Relaxed structures from a DFT study of an O vacancy near the interface of SiO2 on Si(111)

They can include metastable forms and reference structures, such as a clean host or a free molecule. Learned potentials proposed many of the starting structures, and made any amorphous part.

A periodic cell (H6O84Si182, charge +1, net moment 1 μB), relaxed in r2SCAN:
272
Lattice="11.5491 0 0 0 13.3358 0 -0.2515 0.7446 30.4363" pbc="T T T"
Si 7.57 0.201 0.561
Si 9.524 3.593 0.567
Si 11.412 0.225 0.728
Si 3.771 0.356 0.736
Si 1.952 3.407 0.679
Si 0.036 6.862 0.729
Si 1.837 10.246 0.715
Si 9.523 10.18 0.678
Si 5.582 10.287 0.726
Si 5.669 3.579 0.783
Si 3.761 6.916 0.757
Si 7.61 6.851 0.862
Si 7.628 2.435 1.383
Si 11.452 2.474 1.41
Si 7.551 9.136 1.43
Si 9.484 12.425 1.421
Si 1.845 12.491 1.428
Si 1.902 5.674 1.464
Si 9.603 5.783 1.469
Si 11.471 9.106 1.467
Si 5.663 12.499 1.47
Si 5.662 5.788 1.575
Si 3.723 9.127 1.553
Si 3.813 2.47 1.704
Si 7.634 2.451 3.773
Si 11.467 2.477 3.794
Si 1.872 5.749 3.833
Si 9.579 5.787 3.828
Si 7.597 9.138 3.806
Si 11.465 9.122 3.822
Si 1.845 12.479 3.801
Si 5.683 12.485 3.834
Si 9.516 12.456 3.791
Si 5.683 5.796 3.907
Si 3.759 9.134 3.888
Si 3.784 2.469 4.003
Si 1.819 1.349 4.637
Si 9.547 1.346 4.583
Si 7.639 4.676 4.591
Si 11.484 4.678 4.632
Si 1.833 7.992 4.606
Si 5.692 8.029 4.649
Si 9.53 8.021 4.598
Si 3.756 11.371 4.629
Si 7.603 11.354 4.609
Si 11.459 11.36 4.577
Si 5.731 1.35 4.656
Si 3.774 4.695 4.714
Si 11.467 11.366 6.942
Si 1.833 1.354 6.997
Si 5.725 1.354 7.003
Si 9.554 1.359 6.953
Si 3.783 4.7 7.042
Si 7.644 4.692 6.952
Si 11.486 4.694 6.984
Si 1.847 8.014 6.963
Si 5.707 8.036 7
Si 9.547 8.028 6.968
Si 3.77 11.371 6.988
Si 7.625 11.359 6.969
Si 9.556 3.583 7.747
Si 1.832 10.243 7.735
Si 7.642 0.239 7.766
Si 11.458 0.238 7.77
Si 3.776 0.259 7.775
Si 1.849 3.58 7.779
Si 5.728 3.585 7.76
Si 3.774 6.929 7.779
Si 7.629 6.912 7.767
Si 11.474 6.921 7.763
Si 5.699 10.262 7.771
Si 9.553 10.254 7.754
Si 7.641 0.246 10.119
Si 11.462 0.247 10.132
Si 3.782 0.267 10.14
Si 1.862 3.595 10.125
Si 5.744 3.592 10.107
Si 9.566 3.601 10.101
Si -0.054 6.934 10.124
Si 3.785 6.929 10.126
Si 7.638 6.923 10.133
Si 1.834 10.246 10.094
Si 5.711 10.268 10.128
Si 9.565 10.266 10.122
Si -0.073 2.484 10.882
Si 3.808 2.514 10.882
Si 7.663 2.467 10.892
Si 1.867 5.814 10.919
Si 5.702 5.804 10.907
Si 9.576 5.826 10.902
Si -0.081 9.146 10.944
Si 3.768 9.159 10.875
Si 7.644 9.156 10.9
Si 1.846 12.462 10.88
Si 5.71 12.488 10.922
Si 9.539 12.479 10.95
Si -0.053 2.498 13.225
Si 7.691 2.47 13.243
Si 3.831 2.55 13.228
Si 3.768 9.165 13.216
Si 1.846 12.456 13.229
Si 1.887 5.823 13.283
Si 5.704 5.802 13.267
Si 9.604 5.844 13.258
Si -0.087 9.149 13.326
Si 7.657 9.162 13.258
Si 5.71 12.501 13.287
Si 9.524 12.497 13.324
Si 1.906 1.38 13.854
Si 7.679 4.705 13.942
Si 5.704 8.056 13.93
Si 5.732 1.42 14.013
Si 3.778 11.369 14.033
Si 9.614 1.395 14.113
Si -0.035 4.705 14.054
Si 1.872 8.046 14.056
Si -0.102 11.391 14.075
Si 7.597 11.355 14.13
Si 3.784 4.735 14.175
Si 9.529 8.035 14.153
Si 1.978 1.372 16.142
Si 5.704 8.061 16.243
Si 7.721 4.69 16.256
Si 5.761 1.444 16.355
Si 0.008 4.715 16.415
Si 1.887 8.053 16.412
Si 3.748 11.361 16.388
Si 11.402 11.401 16.439
Si 9.685 1.422 16.51
Si 7.548 11.332 16.527
Si 3.8 4.75 16.619
Si 9.505 8 16.566
Si 3.849 13.607 17.039
Si 7.677 13.635 17.049
Si 7.477 6.838 17.138
Si 1.773 10.288 17.117
Si 0.156 13.642 17.13
Si 1.865 3.466 17.188
Si 5.828 3.676 17.169
Si -0.026 6.939 17.2
Si 9.626 3.69 17.253
Si 3.861 7.065 17.28
Si 5.567 10.166 17.268
Si 9.489 10.247 17.307
H 3.789 13.654 18.522
O 6.931 6.545 18.696
O 0.699 13.787 18.719
O 7.526 13.79 18.679
O 1.663 2.99 18.789
O 6.135 3.939 18.792
O 1.628 10.33 18.753
O 9.696 3.915 18.902
O 4.125 7.456 18.89
O 5.275 9.856 18.896
O 9.467 10.219 18.971
Si 0.189 6.822 19.529
Si 1.339 1.64 19.615
Si 6.562 5.265 19.635
Si 4.537 8.729 19.833
H 1.246 5.853 19.904
O 10.291 6.257 20.101
O 0.606 8.293 20.141
Si 8.023 13.449 20.135
Si 9.499 4.835 20.23
Si 1.617 9.57 20.169
O 9.484 0.708 20.421
O 2.715 1.201 20.441
Si 8.873 10.51 20.437
O 7.992 11.875 20.438
O 7.909 4.994 20.487
O 3.153 9.207 20.52
O 5.294 5.538 20.628
O 0.256 1.897 20.793
O 7.902 9.349 20.982
O 6.926 0.871 21.066
O 5.516 8.44 21.126
O 1.134 10.644 21.272
Si 10.686 0.944 21.471
O 10.06 4.093 21.538
O 10.066 10.634 21.498
O 11.348 12.877 21.887
Si 2.979 1.569 21.972
Si 6.675 9.17 22.012
Si -0.12 11.271 22.051
Si 5.098 5.688 22.217
O 2.404 3.023 22.331
Si 6.217 1.008 22.449
O 4.642 1.737 22.381
O 1.282 6.807 22.645
O 6.163 10.58 22.632
O 3.849 6.578 22.747
O 10.126 1.771 22.751
O 6.555 6.06 22.767
O 4.843 4.242 22.907
Si 10.252 3.383 22.957
H 0.46 7.13 23.019
O 2.474 13.81 23.026
O 6.725 2.27 23.343
O 5.992 13.036 23.265
O 7.176 8.406 23.365
O 0.155 3.765 23.535
Si 5.262 2.921 23.608
Si 2.493 6.41 23.645
O 0.011 10.894 23.602
Si 1.715 3.527 23.729
Si 6.086 11.557 23.902
Si 7.009 6.947 24.025
O 9.206 3.883 24.061
O 2.423 4.88 24.174
Si 2.032 0.766 24.583
O 8.376 6.339 24.666
O 0.53 13.602 24.729
O 2.022 2.367 24.814
O 4.763 11.35 24.775
O 7.365 11.577 24.887
H 9.697 12.951 24.95
O 2.393 7.237 25.029
Si 0.706 10.602 25.018
O 2.283 10.931 25.009
O 4.73 2.668 25.073
O 5.785 6.862 25.097
Si 8.49 4.772 25.201
O 0.569 9.041 25.338
O 3.108 13.358 25.527
Si 3.482 11.777 25.656
Si 10.939 12.991 25.713
Si 1.458 7.956 26.134
O -0.024 11.528 26.122
Si 7.566 11.936 26.463
Si 4.922 3.125 26.65
O 5.574 4.594 26.554
O 9.285 4.686 26.616
Si 5.665 6.205 26.579
O 7.578 13.524 26.754
O 8.966 11.275 26.918
O 0.339 7.095 26.95
O 10.786 13.931 27
O 2.461 8.579 27.238
O 3.773 11.472 27.212
O 7.051 6.606 27.276
O 4.351 6.73 27.326
O 6.372 11.297 27.307
O 5.86 2.047 27.369
O 3.534 3.174 27.44
O 8.381 2.501 27.687
Si 7.258 1.371 27.817
O 10.611 9.299 27.812
O 1.501 1.644 27.923
O 10.907 3.079 27.904
Si 9.422 3.706 27.906
O 8.013 9.076 27.896
O 4.922 9.197 27.905
Si 3.779 8.065 28.028
Si 9.24 10.139 28.035
Si 5.026 10.804 28.007
Si -0.099 1.568 28.092
Si 10.908 7.716 28.095
O 9.478 6.964 28.153
Si 7.953 7.497 28.249
Si 2.648 2.539 28.637
O 7.199 0.832 29.338
O 9.167 4.409 29.34
O 11.042 0.958 29.519
O 1.989 3.748 29.514
O 0.052 7.552 29.532
O 3.435 7.731 29.55
O 9.259 10.879 29.462
O 5.055 11.238 29.544
O 3.525 1.524 29.557
H 5.274 4.345 29.729
O 7.261 7.339 29.677
H 1.629 10.94 29.658

A periodic cell (H6O84Si182, charge +1, net moment 1 μB), relaxed in r2SCAN:
272
Lattice="11.5491 0 0 0 13.3358 0 -0.2515 0.7446 30.4363" pbc="T T T"
Si 9.495 3.619 0.501
Si 11.429 0.306 0.641
Si 7.565 0.162 0.667
Si 3.747 0.394 0.736
Si 1.943 3.464 0.702
Si 3.708 6.929 0.721
Si 11.532 6.876 0.686
Si 1.832 10.27 0.689
Si 5.589 10.339 0.667
Si 9.584 10.268 0.654
Si 5.648 3.595 0.789
Si 7.591 6.84 0.786
Si 7.582 9.163 1.307
Si 7.621 2.446 1.363
Si 11.438 2.526 1.397
Si 1.826 12.52 1.406
Si 1.861 5.72 1.478
Si 5.635 5.817 1.544
Si 9.575 5.791 1.462
Si 11.48 9.119 1.461
Si 3.738 9.154 1.497
Si 5.627 12.518 1.522
Si 9.542 12.482 1.455
Si 3.799 2.499 1.728
Si 7.601 9.151 3.717
Si 7.624 2.463 3.758
Si 11.45 2.496 3.783
Si 1.844 5.77 3.838
Si 9.559 5.794 3.817
Si 3.756 9.147 3.844
Si 11.461 9.129 3.814
Si 1.828 12.493 3.785
Si 9.537 12.48 3.809
Si 5.664 5.819 3.88
Si 5.659 12.49 3.864
Si 3.77 2.481 4.017
Si 1.803 1.36 4.64
Si 9.541 1.37 4.595
Si 7.619 4.689 4.583
Si 11.466 4.691 4.638
Si 1.836 8.011 4.605
Si 9.518 8.036 4.577
Si 5.699 8.056 4.613
Si 3.734 11.375 4.633
Si 7.608 11.358 4.583
Si 11.464 11.364 4.594
Si 5.726 1.364 4.665
Si 3.762 4.717 4.708
Si 7.623 4.699 6.947
Si 1.816 1.353 7
Si 5.712 1.358 7.009
Si 9.539 1.365 6.961
Si 3.767 4.707 7.038
Si 11.467 4.696 6.987
Si 1.84 8.021 6.96
Si 5.7 8.046 6.973
Si 9.53 8.033 6.953
Si 3.749 11.368 6.992
Si 7.617 11.354 6.951
Si 11.46 11.363 6.956
Si 7.631 0.234 7.769
Si 11.444 0.239 7.784
Si 3.764 0.258 7.783
Si 1.836 3.583 7.784
Si 5.714 3.591 7.767
Si 9.538 3.588 7.754
Si 3.772 6.938 7.776
Si 7.615 6.921 7.766
Si 11.463 6.927 7.757
Si 1.823 10.241 7.76
Si 5.691 10.265 7.769
Si 9.542 10.253 7.763
Si 1.843 3.584 10.131
Si 5.726 3.588 10.112
Si 9.543 3.593 10.104
Si -0.07 6.927 10.12
Si 3.775 6.924 10.125
Si 7.617 6.924 10.136
Si 1.82 10.232 10.116
Si 5.697 10.259 10.13
Si 9.547 10.256 10.134
Si 7.623 13.568 10.124
Si 11.443 13.573 10.145
Si 3.767 0.256 10.151
Si 3.795 2.507 10.895
Si 7.644 2.456 10.9
Si 11.455 2.475 10.895
Si 1.857 5.807 10.92
Si 5.69 5.8 10.922
Si 9.558 5.82 10.897
Si 3.762 9.148 10.895
Si 7.627 9.154 10.928
Si 1.831 12.451 10.896
Si 5.698 12.474 10.943
Si 11.453 9.132 10.963
Si 9.522 12.468 10.971
Si -0.085 2.478 13.24
Si 3.814 2.534 13.242
Si 9.578 5.825 13.247
Si 3.759 9.143 13.238
Si 1.824 12.434 13.243
Si 7.665 2.449 13.25
Si 1.872 5.801 13.284
Si 5.687 5.787 13.283
Si -0.107 9.122 13.346
Si 7.636 9.156 13.294
Si 5.696 12.471 13.312
Si 9.498 12.476 13.347
Si 1.886 1.363 13.857
Si 5.714 1.392 14.029
Si -0.06 4.694 14.048
Si 7.665 4.686 13.958
Si 5.696 8.034 13.978
Si 9.581 1.375 14.141
Si 1.865 8.019 14.07
Si 3.758 11.347 14.058
Si 11.426 11.366 14.095
Si 3.771 4.721 14.199
Si 9.506 8.003 14.166
Si 7.585 11.345 14.206
Si 1.937 1.346 16.139
Si 7.696 4.644 16.273
Si 5.696 8.033 16.297
Si 5.716 1.397 16.367
Si -0.027 4.707 16.401
Si 1.883 8.014 16.424
Si 3.723 11.332 16.412
Si 9.626 1.392 16.538
Si 11.368 11.363 16.455
Si 3.781 4.729 16.647
Si 9.463 7.939 16.57
Si 7.543 11.327 16.628
Si 1.746 10.246 17.121
Si 0.105 13.619 17.119
Si 3.802 13.581 17.057
Si 1.825 3.457 17.166
Si 5.806 3.619 17.174
Si 7.44 6.766 17.212
Si -0.044 6.927 17.202
Si 7.618 13.642 17.179
Si 9.615 3.66 17.278
Si 3.861 7.046 17.347
Si 5.556 10.151 17.305
Si 9.484 10.165 17.349
H 3.752 13.635 18.537
O 1.552 3.014 18.744
O 1.556 10.216 18.749
O 0.642 13.788 18.681
O 7.422 0.546 18.794
O 6.153 3.825 18.781
O 6.894 6.421 18.755
O 9.708 3.869 18.918
O 5.246 9.85 18.917
O 4.144 7.44 18.95
O 9.538 9.971 18.997
Si 0.144 6.753 19.53
Si 1.257 1.658 19.588
Si 6.541 5.117 19.694
H 1.159 5.732 19.884
Si 4.545 8.732 19.893
O 10.22 6.236 20.055
O 7.939 11.702 20.116
O 0.664 8.161 20.242
Si 1.597 9.514 20.19
Si 8.028 13.312 20.166
O 2.614 1.194 20.333
Si 9.502 4.779 20.262
O 9.565 13.772 20.312
Si 8.875 10.417 20.41
O 7.906 4.856 20.52
O 3.137 9.191 20.546
O 0.144 1.931 20.718
O 5.263 5.283 20.686
O 7.972 9.265 21.084
O 5.52 8.524 21.184
O 1.085 10.576 21.272
O 7.203 0.563 21.385
Si 10.668 0.882 21.404
O 10.023 10.776 21.463
O 10.143 4.126 21.571
O 4.809 1.592 21.681
Si 3.203 1.584 21.786
O -0.074 12.906 21.875
H 1.207 7.329 21.989
Si -0.125 11.303 22.04
Si 6.703 9.204 22.092
O 2.634 3.045 22.224
Si 5.133 5.512 22.291
Si 6.112 1.028 22.448
O 10.012 1.711 22.629
O 6.537 6.239 22.602
O 6.301 10.692 22.601
O 3.835 6.4 22.712
O 1.187 6.658 22.678
Si 10.348 3.281 22.925
O 2.707 13.844 22.899
O 5.202 4.179 23.206
O 5.673 13.112 23.348
O 6.801 2.15 23.379
O 0.309 3.405 23.435
O 7.098 8.461 23.506
Si 1.897 3.424 23.632
Si 2.466 6.339 23.61
O -0.024 10.916 23.586
Si 6.056 11.65 23.88
Si 6.926 6.926 23.996
O 9.404 3.829 24.099
Si 6.24 3.418 24.22
O 2.349 4.846 24.185
Si 2.278 0.751 24.451
O 8.205 6.154 24.639
O 0.747 13.637 24.643
O 2.353 2.335 24.741
O 4.812 11.139 24.768
O 2.291 10.909 24.94
O 7.351 11.753 24.86
H 9.852 13.106 24.862
Si 8.269 4.541 24.993
O 5.669 6.665 25.016
O 2.385 7.25 24.959
Si 0.704 10.634 24.988
O 0.536 9.081 25.325
O 5.285 2.847 25.416
O 3.284 13.282 25.423
Si 3.536 11.691 25.584
Si 11.105 13.111 25.611
Si 1.446 7.974 26.056
O 0.022 11.616 26.079
Si 7.519 11.956 26.456
O 8.73 4.401 26.567
Si 5.673 6.351 26.611
O 10.941 0.718 26.901
O 0.339 7.125 26.914
O 8.935 11.314 26.914
O 7.418 13.521 26.863
Si 5.188 3.304 26.959
O 5.851 4.791 26.994
O 6.946 7.199 27.095
O 2.431 8.624 27.178
O 6.361 11.17 27.238
O 3.759 11.425 27.169
O 4.296 6.798 27.291
O 3.702 3.343 27.568
O 10.883 3.242 27.738
O 1.554 1.889 27.837
O 6.017 2.25 27.849
O 10.63 9.366 27.787
Si 9.318 3.646 27.874
O 9.419 7.044 27.942
Si 7.294 1.288 28.035
Si -0.044 1.757 27.981
O 8.595 2.215 28.024
Si 10.873 7.761 28.007
Si 3.691 8.09 28.031
Si 5.006 10.814 28
O 4.844 9.213 28.102
Si 9.33 10.288 28.097
Si 7.947 7.653 28.243
O 8.092 9.261 28.331
Si 2.704 2.679 28.642
O 9.136 4.454 29.282
O 11.132 1.157 29.441
O 2.018 3.859 29.547
O -0.077 7.541 29.492
O 3.273 7.671 29.526
O 9.522 11.142 29.456
O 5.074 11.388 29.504
O 7.202 13.923 29.486
O 3.476 1.582 29.575
O 7.289 7.171 29.627
H 1.599 10.967 29.634
H 5.228 4.361 29.746

A periodic cell (H6O84Si182), relaxed in r2SCAN:
272
Lattice="11.5491 0 0 0 13.3358 0 -0.2515 0.7446 30.4363" pbc="T T T"
Si 9.49 3.62 0.511
Si 7.561 0.164 0.677
Si 11.426 0.308 0.652
Si 3.744 0.395 0.747
Si 1.937 3.47 0.713
Si 3.703 6.931 0.733
Si 11.525 6.88 0.697
Si 1.826 10.272 0.699
Si 5.586 10.339 0.676
Si 9.579 10.271 0.664
Si 5.64 3.595 0.799
Si 7.583 6.843 0.795
Si 7.572 9.163 1.31
Si 7.61 2.447 1.366
Si 11.428 2.527 1.4
Si 1.817 12.521 1.409
Si 1.849 5.723 1.479
Si 5.625 5.818 1.548
Si 9.562 5.793 1.464
Si 11.469 9.121 1.465
Si 3.729 9.155 1.502
Si 5.618 12.517 1.523
Si 9.532 12.484 1.459
Si 3.785 2.498 1.734
Si 7.595 9.153 3.723
Si 7.618 2.465 3.764
Si 11.444 2.498 3.789
Si 1.839 5.772 3.843
Si 9.553 5.796 3.822
Si 11.456 9.131 3.82
Si 1.822 12.496 3.791
Si 9.532 12.482 3.816
Si 5.659 5.82 3.886
Si 3.75 9.149 3.851
Si 5.654 12.492 3.869
Si 3.765 2.483 4.025
Si 1.794 1.361 4.641
Si 9.531 1.37 4.596
Si 7.609 4.69 4.585
Si 11.456 4.692 4.639
Si 1.827 8.012 4.606
Si 9.509 8.036 4.577
Si 5.69 8.056 4.614
Si 3.726 11.376 4.634
Si 7.599 11.359 4.583
Si 11.454 11.365 4.595
Si 5.716 1.365 4.668
Si 3.752 4.717 4.709
Si 7.617 4.7 6.95
Si 1.81 1.355 7.003
Si 5.707 1.359 7.013
Si 9.532 1.366 6.964
Si 3.76 4.709 7.041
Si 11.461 4.698 6.99
Si 1.834 8.023 6.963
Si 5.693 8.048 6.976
Si 9.524 8.035 6.955
Si 3.743 11.37 6.995
Si 7.611 11.356 6.954
Si 11.454 11.364 6.96
Si 7.622 0.234 7.769
Si 11.435 0.24 7.783
Si 3.755 0.259 7.783
Si 1.827 3.583 7.782
Si 5.704 3.591 7.766
Si 9.529 3.589 7.753
Si 3.763 6.938 7.776
Si 7.606 6.921 7.765
Si 11.454 6.928 7.756
Si 1.814 10.242 7.758
Si 5.682 10.266 7.768
Si 9.532 10.253 7.762
Si 1.836 3.586 10.132
Si 5.719 3.59 10.113
Si 9.537 3.595 10.105
Si -0.077 6.928 10.121
Si 3.768 6.926 10.127
Si 7.611 6.926 10.136
Si 1.814 10.234 10.116
Si 5.69 10.261 10.13
Si 9.541 10.257 10.135
Si 7.617 13.569 10.125
Si 11.436 13.574 10.146
Si 3.761 0.258 10.153
Si 3.785 2.508 10.893
Si 7.635 2.457 10.897
Si 11.446 2.476 10.893
Si 1.847 5.808 10.918
Si 5.68 5.801 10.92
Si 9.548 5.821 10.896
Si 3.753 9.149 10.893
Si 7.618 9.154 10.926
Si 1.822 12.452 10.894
Si 5.689 12.474 10.94
Si 11.444 9.133 10.96
Si 9.512 12.468 10.968
Si -0.091 2.479 13.24
Si 3.807 2.535 13.241
Si 7.659 2.451 13.25
Si 9.57 5.826 13.248
Si 3.753 9.145 13.238
Si 1.818 12.436 13.242
Si 1.865 5.802 13.283
Si 5.681 5.789 13.282
Si 11.436 9.124 13.345
Si 7.628 9.157 13.293
Si 5.689 12.473 13.311
Si 9.492 12.477 13.346
Si 1.877 1.364 13.853
Si 5.705 1.392 14.024
Si -0.069 4.694 14.045
Si 7.654 4.686 13.955
Si 5.686 8.034 13.975
Si 9.571 1.375 14.137
Si 1.855 8.019 14.065
Si 3.748 11.348 14.055
Si 11.417 11.367 14.09
Si 3.761 4.721 14.194
Si 9.496 8.004 14.161
Si 7.576 11.346 14.201
Si 1.93 1.349 16.137
Si 7.689 4.647 16.272
Si 5.69 8.034 16.297
Si 5.711 1.398 16.363
Si -0.035 4.706 16.4
Si 1.879 8.016 16.421
Si 3.716 11.333 16.412
Si 9.62 1.392 16.536
Si 11.363 11.364 16.453
Si 3.775 4.73 16.644
Si 9.455 7.944 16.568
Si 7.536 11.328 16.625
Si 1.737 10.245 17.116
Si 0.095 13.619 17.114
Si 3.794 13.582 17.051
Si 1.817 3.458 17.162
Si 5.796 3.619 17.17
Si 7.43 6.767 17.208
Si -0.053 6.928 17.193
Si 7.61 13.641 17.173
Si 9.604 3.659 17.271
Si 3.852 7.044 17.342
Si 5.547 10.152 17.3
Si 9.475 10.168 17.344
H 3.744 13.638 18.531
O 1.547 3.014 18.744
O 1.546 10.213 18.748
O 0.631 13.787 18.681
O 7.415 0.544 18.792
O 6.141 3.824 18.78
O 6.885 6.422 18.756
O 9.697 3.866 18.916
O 4.135 7.439 18.95
O 5.239 9.851 18.918
O 9.529 9.981 18.997
Si 0.133 6.75 19.518
Si 1.25 1.657 19.583
Si 6.531 5.116 19.689
H 1.144 5.726 19.877
Si 4.537 8.731 19.888
O 10.211 6.234 20.054
O 7.928 11.706 20.132
O 0.66 8.154 20.241
Si 1.59 9.509 20.185
Si 8.02 13.316 20.164
O 2.605 1.193 20.334
Si 9.491 4.777 20.256
O 9.559 13.77 20.313
Si 8.866 10.419 20.41
O 7.895 4.855 20.519
O 3.129 9.19 20.546
O 0.14 1.929 20.72
O 5.255 5.281 20.688
O 7.963 9.266 21.084
O 5.51 8.524 21.184
O 1.075 10.569 21.27
O 7.197 0.577 21.382
Si 10.664 0.88 21.401
O 10.014 10.772 21.468
O 10.131 4.123 21.568
O 4.8 1.595 21.684
Si 3.193 1.585 21.785
O -0.08 12.902 21.874
H 1.218 7.311 21.962
Si -0.132 11.299 22.038
Si 6.695 9.203 22.091
O 2.624 3.047 22.224
Si 5.126 5.511 22.291
Si 6.105 1.032 22.447
O 10.007 1.708 22.628
O 6.529 6.237 22.604
O 6.295 10.69 22.605
O 3.828 6.4 22.714
O 1.183 6.679 22.686
Si 10.337 3.28 22.922
O 2.7 13.846 22.901
O 5.193 4.179 23.21
O 5.67 13.111 23.342
O 6.79 2.151 23.385
O 0.299 3.409 23.433
O 7.091 8.459 23.506
Si 1.886 3.426 23.63
Si 2.46 6.344 23.613
O -0.027 10.916 23.586
Si 6.052 11.651 23.881
Si 6.918 6.924 23.998
O 9.392 3.826 24.096
Si 6.229 3.419 24.226
O 2.337 4.848 24.183
Si 2.271 0.753 24.453
O 8.199 6.152 24.638
O 0.741 13.637 24.645
O 2.342 2.338 24.739
O 4.806 11.145 24.769
O 2.287 10.915 24.942
O 7.346 11.757 24.862
H 9.848 13.11 24.868
Si 8.262 4.539 24.997
O 5.662 6.666 25.019
O 2.378 7.245 24.968
Si 0.7 10.635 24.989
O 0.536 9.083 25.326
O 5.274 2.85 25.422
O 3.279 13.287 25.423
Si 3.531 11.696 25.589
Si 11.101 13.114 25.618
Si 1.44 7.974 26.063
O 0.016 11.617 26.079
Si 7.512 11.96 26.461
O 8.728 4.402 26.568
Si 5.667 6.353 26.617
O 10.942 0.72 26.906
O 0.329 7.129 26.918
O 8.929 11.318 26.917
O 7.407 13.524 26.865
Si 5.179 3.306 26.967
O 5.845 4.792 26.996
O 6.942 7.199 27.095
O 2.425 8.624 27.183
O 6.352 11.172 27.236
O 3.755 11.43 27.171
O 4.289 6.8 27.293
O 3.695 3.345 27.574
O 10.878 3.242 27.739
O 1.55 1.893 27.842
O 10.621 9.369 27.786
O 6.012 2.251 27.851
Si 9.313 3.647 27.88
O 9.411 7.047 27.946
Si 7.288 1.29 28.042
Si -0.047 1.759 27.992
O 8.589 2.216 28.016
Si 10.864 7.765 28.016
Si 3.686 8.091 28.039
Si 5.001 10.816 28.006
O 4.839 9.215 28.095
Si 9.322 10.292 28.103
Si 7.939 7.656 28.249
O 8.082 9.264 28.326
Si 2.698 2.682 28.655
O 9.128 4.453 29.285
O 11.126 1.159 29.446
O -0.084 7.547 29.496
O 3.272 7.675 29.532
O 9.512 11.143 29.46
O 5.069 11.386 29.508
O 7.199 13.926 29.491
O 3.472 1.583 29.58
O 2.01 3.863 29.553
O 7.276 7.178 29.63
H 1.595 10.967 29.643
H 5.218 4.364 29.755
